Relaxed structures: I4/mmm Mn2Au(110) on R-3c AlF3(0001)

2 cells of Mn2Au(110) on 2 of AlF3(0001), with [1-10] along [11-20]; the film is strained by +2.6% and −1.8% in the plane and −0.4% along its normal. The learned potential PET-MAD placed the film on the substrate, for up to three pairs of terminations. DFT then relaxed up to 6 Å on each side of the interface, with the rest of the substrate held and the rest of the film rigid, and the same atoms of each slab alone.

The interface (18 Al, 10 Au, 54 F and 20 Mn atoms), relaxed in r2SCAN+rVV10:
102
Lattice="-2.3976 4.1527 0 -7.1927 -4.1527 0 0 0 43.2" pbc="T T F"
F -7.158 1.402 6.51
F -2.073 2.295 6.719
F -3.46 0.077 7.107
Al -2.571 1.254 7.895
Al -4.777 -2.737 8.12
F -6.3 -2.504 8.923
F -6.731 -0.065 8.911
F -1.841 0.026 9.036
F -3.911 1.683 9.006
F -3.857 -1.637 9.069
F -1.513 2.45 9.095
Al -7.271 -1.414 10.048
Al -2.357 -1.341 10.074
F -7.67 -2.777 11.127
F -5.776 -1.108 11.06
F -3.347 -0.256 11.112
F -8.133 -0.234 11.095
F -5.297 1.395 11.09
F -3.332 3.034 11.127
Al -4.805 0.003 12.137
Al -9.582 -0.001 12.161
F -6.236 -3.041 13.191
F -4.311 -1.384 13.191
F -6.236 0.273 13.191
F -1.441 0.272 13.191
F -3.839 1.112 13.191
F -1.913 2.768 13.191
Al -4.795 -2.768 14.231
Al -2.398 1.384 14.231
F -5.752 -1.657 15.271
F -7.677 0 15.271
F -2.882 0 15.271
F -5.752 1.657 15.271
F -0.957 1.657 15.271
F -3.354 2.496 15.271
Al -7.193 -1.384 16.311
Al -2.398 -1.384 16.311
F -6.708 -2.768 17.351
F -8.634 -1.112 17.351
F -3.839 -1.112 17.351
F -6.236 -0.272 17.351
F -1.441 -0.272 17.351
F -4.311 1.384 17.351
Al -4.795 0 18.391
Al 0 0 18.391
F -5.28 -1.384 19.431
F -8.149 0.272 19.431
F -3.354 0.272 19.431
F -5.752 1.112 19.431
F -0.956 1.112 19.431
F -2.882 2.768 19.431
Al -4.808 -2.76 20.488
Al -2.384 1.374 20.462
F -3.804 -1.641 21.472
F -1.827 -0.024 21.463
F -3.809 1.632 21.521
F -1.459 2.501 21.511
F -6.24 -2.451 21.573
F -6.777 0.02 21.568
Al -4.744 2.772 22.521
Al -7.268 -1.379 22.612
F -3.292 -0.149 23.405
F -5.364 1.387 23.504
F -7.783 -2.788 23.628
F -5.849 -1.008 23.676
F -8.268 -0.383 23.714
F -3.438 3.064 23.73
Al -4.654 0.028 24.454
Al -0.073 0.097 24.799
F -6.081 -2.896 25.445
F -4.14 -1.271 25.489
F -4.08 1.229 25.532
Au -1.215 -0.059 27.232
Mn -6.099 -2.797 27.446
Mn -8.482 -1.441 27.505
Mn -3.655 -1.386 27.47
Mn -3.64 1.352 27.519
Au -6.119 -0.021 27.637
Mn -2.515 -0.634 29.729
Mn -7.34 -3.42 29.763
Au -4.932 -2.04 29.803
Mn -4.901 0.752 29.846
Au -2.535 2.136 29.834
Mn -7.354 -0.663 29.861
Mn -6.158 -2.715 32.154
Mn -8.526 -1.314 32.154
Mn -3.731 -1.314 32.154
Au -6.143 0.062 32.154
Au -1.348 0.062 32.154
Mn -3.76 1.438 32.154
Mn -7.327 -3.39 34.481
Au -4.944 -2.014 34.481
Mn -7.356 -0.638 34.481
Mn -2.561 -0.638 34.481
Mn -4.929 0.763 34.481
Au -2.547 2.139 34.481
Mn -6.158 -2.715 36.809
Mn -8.526 -1.314 36.809
Mn -3.731 -1.314 36.809
Au -6.143 0.062 36.809
Au -1.348 0.062 36.809
Mn -3.76 1.438 36.809

The strained slab of I4/mmm Mn2Au(110) alone (10 Au and 20 Mn atoms), relaxed in r2SCAN+rVV10:
30
Lattice="-2.3976 4.1527 0 -7.1927 -4.1527 0 0 0 22.4" pbc="T T F"
Mn -6.574 -2.598 6.523
Mn -4.169 -1.21 6.523
Au -6.57 0.173 6.53
Au -1.775 0.173 6.53
Mn -4.176 1.554 6.523
Mn -1.771 2.943 6.523
Au -5.371 -1.904 8.877
Mn -7.777 -0.524 8.857
Mn -2.982 -0.524 8.857
Mn -5.363 0.869 8.857
Mn -0.568 0.869 8.857
Au -2.974 2.249 8.877
Mn -6.585 -2.604 11.2
Mn -4.158 -1.203 11.2
Au -6.57 0.173 11.2
Au -1.775 0.173 11.2
Mn -4.187 1.548 11.2
Mn -1.76 2.949 11.2
Au -5.371 -1.904 13.527
Mn -7.784 -0.528 13.527
Mn -2.989 -0.528 13.527
Mn -5.357 0.873 13.527
Mn -0.562 0.873 13.527
Au -2.974 2.249 13.527
Mn -6.585 -2.604 15.855
Mn -4.158 -1.203 15.855
Au -6.57 0.173 15.855
Au -1.775 0.173 15.855
Mn -4.187 1.548 15.855
Mn -1.76 2.949 15.855

The interface (18 Al, 10 Au, 54 F and 20 Mn atoms), relaxed in r2SCAN+rVV10:
102
Lattice="-2.3976 4.1527 0 -7.1927 -4.1527 0 0 0 44.8" pbc="T T F"
F -2.371 1.571 6.759
Al -2.343 1.439 8.384
F -6.399 -2.195 9.036
F -3.754 -1.421 9.107
F -1.697 0.048 9.144
F -8.692 -1.428 9.185
F -3.857 1.643 9.152
Al -2.476 -1.363 10.182
Al -7.207 -1.459 10.286
F -5.763 -1.04 11.219
F -8.123 -0.228 11.216
F -3.36 3.021 11.231
F -7.749 -2.789 11.293
F -3.304 -0.188 11.297
F -5.307 1.412 11.256
Al -4.786 0.036 12.288
Al -2.408 4.12 12.297
F -6.241 -3.057 13.325
F -4.329 -1.379 13.322
F -6.237 0.275 13.341
F -1.882 2.746 13.315
F -1.441 0.239 13.36
F -3.849 1.143 13.357
Al -4.795 -2.768 14.384
Al -2.398 1.384 14.384
F -5.752 -1.657 15.424
F -7.677 0 15.424
F -2.882 0 15.424
F -5.752 1.657 15.424
F -0.957 1.657 15.424
F -3.354 2.496 15.424
Al -7.193 -1.384 16.464
Al -2.398 -1.384 16.464
F -6.708 -2.768 17.504
F -8.634 -1.112 17.504
F -3.839 -1.112 17.504
F -6.236 -0.272 17.504
F -1.441 -0.272 17.504
F -4.311 1.384 17.504
Al -4.795 0 18.544
Al 0 0 18.544
F -5.28 -1.384 19.584
F -8.149 0.272 19.584
F -3.354 0.272 19.584
F -5.752 1.112 19.584
F -0.956 1.112 19.584
F -2.882 2.768 19.584
Al -4.795 -2.768 20.624
Al -2.398 1.384 20.624
F -6.242 -2.507 21.642
F -6.676 -0.014 21.642
F -1.926 -0.002 21.649
F -3.826 -1.703 21.709
F -3.848 1.646 21.693
F -1.444 2.501 21.667
Al -7.185 -1.378 22.683
Al -2.379 -1.363 22.736
F -7.608 -2.725 23.748
F -5.696 -1.181 23.702
F -3.427 -0.28 23.714
F -8.055 -0.196 23.72
F -3.321 3.125 23.69
F -5.234 1.452 23.957
Al -7.079 -4.084 24.8
Al -4.905 -0.065 24.795
F -1.911 2.661 25.584
F -1.381 0.317 25.729
F -6.077 -0.221 26.012
F -3.666 0.026 26.042
F -6.23 -3.226 26.064
Al -2.525 1.368 26.6
F -4.063 2.259 26.782
Mn -6.388 -3.552 28.297
Mn -6.413 -0.781 28.569
Mn -1.622 -0.844 28.691
Au -4.056 -2.184 28.809
Au -1.544 1.933 28.799
Mn -3.987 0.575 28.898
Mn -5.311 -2.766 31.043
Au -0.465 0.028 31.001
Mn -2.853 -1.362 31.066
Mn -7.661 -1.344 31.068
Au -5.301 0.003 31.098
Mn -2.878 1.413 31.12
Mn -6.467 -3.412 33.412
Au -4.084 -2.037 33.412
Mn -6.496 -0.661 33.412
Mn -1.701 -0.661 33.412
Mn -4.069 0.74 33.412
Au -1.687 2.116 33.412
Mn -5.298 -2.737 35.739
Mn -7.666 -1.336 35.739
Mn -2.871 -1.336 35.739
Au -5.283 0.04 35.739
Au -0.488 0.04 35.739
Mn -2.9 1.416 35.739
Mn -6.467 -3.412 38.066
Au -4.084 -2.037 38.066
Mn -6.496 -0.661 38.066
Mn -1.701 -0.661 38.066
Mn -4.069 0.74 38.066
Au -1.687 2.116 38.066
